Relaxed surfaces of CdZn3N2F6H4 (Pmn21)

Miller indices refer to the conventional cell with roughly a = 4.2 Å, b = 12.3 Å, c = 7.7 Å. A slab's termination, or an adsorbate's site, needn't be the most stable one. Unless it was free, the lattice is the bulk crystal's, which may come from another functional.

A (101) slab (6 Cd, 36 F, 24 H, 12 N and 18 Zn atoms), relaxed in r2SCAN with the first 32 atoms held:
96
Lattice="8.6689 0 0 0 12.1635 0 0 0 24.3778" pbc="T T F"
H 2.135 1.509 10.84
H 6.469 10.655 10.84
F 4.975 2.074 10.938
H 6.539 4.634 10.879
H 2.205 7.53 10.879
F 0.64 10.089 10.938
F 0.883 4.164 11.071
F 5.218 7.999 11.071
N 2.241 1.229 11.814
N 6.636 4.933 11.848
N 2.302 7.231 11.848
N 6.576 10.934 11.814
Cd 6.678 0.914 11.87
Zn 2.329 5.295 11.862
Zn 6.663 6.868 11.862
Cd 2.343 11.25 11.87
H 1.363 1.509 12.25
H 5.768 4.634 12.288
H 1.434 7.53 12.288
H 5.698 10.655 12.25
Zn 3.671 2.267 12.596
F 3.743 4.208 12.636
F 8.078 7.956 12.636
Zn 8.006 9.897 12.596
F 8.268 2.125 12.74
Zn 8.157 4.07 12.679
Zn 3.823 8.093 12.679
F 3.934 10.038 12.74
F 5.354 1.675 13.517
F 1.058 4.941 13.538
F 5.392 7.222 13.538
F 1.02 10.489 13.517
H 4.587 1.484 7.013
H 0.253 10.679 7.013
H 0.365 4.793 7.08
H 4.7 7.37 7.08
F 7.126 2.151 7.402
F 2.791 10.012 7.402
F 2.991 4.147 7.56
F 7.326 8.016 7.56
N 4.396 1.285 7.991
N 0.061 10.878 7.991
N 0.126 4.942 8.056
N 4.461 7.221 8.056
H 3.47 1.675 8.17
H 7.893 4.483 8.176
H 3.559 7.681 8.176
H 7.804 10.488 8.17
Cd 8.553 0.823 8.26
Cd 4.218 11.341 8.26
Zn 4.215 5.348 8.406
Zn 8.55 6.815 8.406
F 1.579 2.048 8.883
F 5.769 4.272 8.864
F 1.435 7.892 8.864
F 5.913 10.116 8.883
Zn 5.738 2.323 8.974
Zn 1.403 9.841 8.974
Zn 1.523 3.997 9.06
Zn 5.858 8.166 9.06
F 7.401 1.705 9.922
F 3.067 10.458 9.922
F 3.083 4.913 9.975
F 7.417 7.25 9.975
F 2.952 2.03 14.501
F 7.286 10.133 14.501
F 7.506 4.168 14.61
H 4.29 4.649 14.646
H 8.625 7.515 14.646
F 3.172 7.995 14.61
H 8.523 1.521 14.652
H 4.189 10.642 14.652
N 0.114 1.229 15.594
N 4.529 4.955 15.588
Zn 0.25 5.269 15.632
Zn 4.585 6.895 15.632
N 0.194 7.208 15.588
N 4.449 10.934 15.594
Cd 4.612 0.923 15.674
Cd 0.278 11.24 15.674
Zn 1.682 2.23 16.066
Zn 6.154 4.095 16.135
Zn 1.82 8.069 16.135
Zn 6.017 9.933 16.066
H 7.98 1.486 16.167
F 1.677 4.142 16.236
H 3.731 4.674 16.157
H 8.066 7.49 16.157
F 6.011 8.021 16.236
H 3.646 10.678 16.167
F 6.145 2.199 16.446
F 1.811 9.964 16.446
F 3.106 1.599 17.134
F 7.618 4.81 17.093
F 3.284 7.354 17.093
F 7.44 10.564 17.134

A (100) slab (6 Cd, 36 F, 24 H, 12 N and 18 Zn atoms), relaxed in r2SCAN:
96
Lattice="7.6055 0 0 0 12.1635 0 0 0 26.388" pbc="T T F"
H 7.441 10.657 6.494
H 0.098 4.935 6.557
N 7.545 10.797 7.493
N 0.104 4.929 7.572
H 6.899 4.365 7.835
F 1.618 2.073 7.878
H 6.716 10.37 7.909
F 3.237 10.457 7.923
Cd 7.538 0.714 7.991
F 1.482 7.891 7.967
F 6.143 2.324 8.08
F 6.149 8.007 8.089
Zn 1.665 3.973 8.228
F 3.476 4.546 8.173
Zn 7.55 6.722 8.244
Zn 1.463 9.804 8.193
H 3.294 1.51 9.036
H 3.333 7.374 9.097
N 3.776 1.252 9.896
Cd 3.809 11.248 9.912
Zn 5.452 2.247 10.009
N 3.793 7.141 9.976
Zn 5.491 8.098 10.031
F 5.627 10.042 9.973
F 7.111 1.046 10.12
Zn 3.823 5.189 10.065
F 1.722 10.182 10.107
F 5.493 4.189 10.154
F 1.903 4.278 10.175
F 7.253 7.008 10.175
H 3.145 1.55 10.639
H 3.154 7.477 10.694
H 6.924 10.599 11.464
H 6.923 4.633 11.56
F 3.42 10.536 12.046
F 1.751 2.107 12.051
F 5.812 2.146 12.126
F 3.472 4.793 12.124
F 1.596 7.937 12.074
F 5.963 8.063 12.113
Zn 1.613 4.044 12.238
Zn 7.581 6.868 12.243
Zn 1.537 9.873 12.228
Cd 0.022 0.81 12.282
N 7.512 4.94 12.334
N 7.476 10.839 12.288
H 6.918 10.536 13.083
H 6.999 4.666 13.168
H 3.197 7.498 13.22
H 3.116 1.627 13.305
N 3.674 1.325 14.1
Zn 3.778 5.296 14.145
N 3.709 7.223 14.054
Cd 3.825 11.353 14.106
Zn 5.34 2.29 14.16
Zn 5.416 8.119 14.15
F 7.223 1.627 14.342
F 2.16 4.101 14.275
F 5.399 4.227 14.314
F 7.274 7.37 14.264
F 2.01 10.018 14.262
F 5.554 10.057 14.337
H 3.12 7.53 14.828
H 3.121 1.564 14.924
H 6.956 4.687 15.694
H 6.947 10.613 15.749
F 3.451 5.156 16.213
F 5.705 7.886 16.213
F 1.69 7.974 16.234
F 5.525 1.982 16.281
Zn 0.02 6.975 16.323
F 3.309 11.118 16.268
F 1.825 2.121 16.415
Zn 1.688 4.066 16.357
N 7.596 5.023 16.412
Zn 1.65 9.916 16.379
Cd 0.006 0.915 16.476
N 7.579 10.912 16.492
H 7.136 4.789 17.291
H 7.097 10.654 17.352
Zn 3.748 5.441 18.144
Zn 5.266 2.359 18.195
F 7.278 7.618 18.215
Zn 5.467 8.19 18.16
F 2.346 4.157 18.299
F 2.34 9.84 18.308
F 5.284 4.272 18.421
Cd 3.736 11.449 18.397
F 7.04 1.707 18.465
H 2.914 1.793 18.479
F 5.421 10.091 18.51
H 3.096 7.799 18.553
N 3.907 7.235 18.816
N 3.742 1.366 18.895
H 3.9 7.229 19.831
H 3.639 1.507 19.894

A (110) slab (6 Cd, 36 F, 24 H, 12 N and 18 Zn atoms), relaxed in r2SCAN:
96
Lattice="7.6055 0 0 0 12.8553 0 0 0 26.7818" pbc="T T F"
F 1.702 3.711 7.009
H 7.33 6.642 6.976
H 4.217 2.822 7.194
H 4.442 1.314 7.746
Zn 1.623 5.371 7.905
N 0.001 6.404 7.924
N 4.22 2.261 8.04
F 3.411 5.979 8.115
H 6.85 5.819 8.278
Cd 2.092 2.253 8.636
F 1.598 0.164 8.915
F 1.493 9.174 8.917
F 7.425 2.456 9.019
Zn 0.012 8.009 9.026
Zn 5.531 2.888 9.284
F 5.965 8.92 9.283
H 6.734 11.325 9.325
F 2.06 4.5 9.742
F 5.46 4.77 9.734
Zn 1.559 10.965 9.805
F 3.437 11.114 9.917
Zn 3.77 5.716 10.086
H 3.264 8.121 10.08
N 7.325 11.474 10.136
Cd 7.568 0.712 10.568
N 3.702 7.523 10.781
F 7.338 7.488 10.946
H 6.885 10.936 10.876
F 5.669 1.954 10.98
F 1.756 2.073 10.966
Zn 5.445 8.316 11.137
H 7.024 4.8 11.189
H 3.094 7.568 11.596
H 3.236 1.008 11.833
Zn 1.626 3.84 11.778
F 3.462 4.643 11.902
F 1.802 10.274 11.856
F 5.587 10.062 11.967
N 7.541 4.722 12.062
Cd 3.81 11.303 12.08
N 3.675 0.526 12.612
H 6.951 4.143 12.658
F 7.205 0.799 12.812
Zn 0.024 6.509 12.803
Zn 5.327 1.39 13.086
F 5.912 7.504 13.077
F 1.611 7.563 13.138
H 3.014 0.615 13.383
H 6.816 10.221 13.399
F 5.414 3.273 13.643
F 2.109 3.332 13.704
Zn 1.525 9.446 13.696
Zn 3.826 4.326 13.978
F 3.402 10.037 13.969
H 3.148 6.693 14.124
N 7.478 10.309 14.169
N 3.738 6.114 14.72
Cd 0.007 12.388 14.702
F 1.784 0.774 14.815
F 5.605 0.562 14.926
F 7.264 6.193 14.879
H 7.038 9.828 14.949
Zn 5.429 6.996 15.004
H 6.896 3.268 15.186
Zn 1.642 2.52 15.645
H 3.221 6.035 15.593
F 3.536 3.348 15.835
F 5.559 8.763 15.816
F 1.866 8.882 15.802
H 3.083 12.755 15.906
N 7.504 3.313 16.001
Cd 3.765 10.124 16.214
N 3.522 12.217 16.646
H 7.066 2.715 16.702
Zn 7.572 5.12 16.696
F 7.24 12.577 16.865
F 1.658 6.066 17.048
F 5.862 6.335 17.039
Zn 5.362 12.726 16.977
F 2.162 1.916 17.498
Zn 1.728 7.948 17.498
H 2.931 12.366 17.457
Zn 3.814 2.827 17.756
F 3.622 8.38 17.762
F 5.296 1.662 17.865
F 5.401 10.672 17.867
Cd 5.894 8.583 18.146
H 3.048 5.017 18.504
F 7.214 4.857 18.667
N 0.418 8.575 18.742
N 3.804 4.432 18.858
Zn 5.426 5.464 18.877
H 0.639 9.522 19.036
H 0.414 8.014 19.588
H 3.527 4.194 19.805
F 5.504 7.125 19.773
